Relaxed surfaces of MgSc3N4 (Pm-3m)

Miller indices refer to the conventional cell with roughly a = 4.5 Å. A slab's termination, or an adsorbate's site, needn't be the most stable one. Unless it was free, the lattice is the bulk crystal's, which may come from another functional.

A (100) slab (3 Mg, 12 N and 9 Sc atoms, net moment 2.2 μB), relaxed in r2SCAN with the first 8 atoms held:
24
Lattice="4.4759 0 0 0 4.4759 0 0 0 26.0899" pbc="T T F"
Mg 0 0 11.926
N 2.238 0 11.926
N 0 2.238 11.926
Sc 2.238 2.238 11.926
N 0 0 14.164
Sc 2.238 0 14.164
Sc 0 2.238 14.164
N 2.238 2.238 14.164
Mg 0 0 7.502
N 2.238 0 7.473
N 0 2.238 7.473
Sc 2.238 2.238 7.453
N 0 0 9.691
Sc 2.238 0 9.698
Sc 0 2.238 9.698
N 2.238 2.238 9.651
Mg 0 0 16.403
N 2.238 0 16.416
N 0 2.238 16.416
Sc 2.238 2.238 16.386
Sc 2.238 0 18.562
Sc 0 2.238 18.562
N 2.238 2.238 18.567
N 0 0 18.682
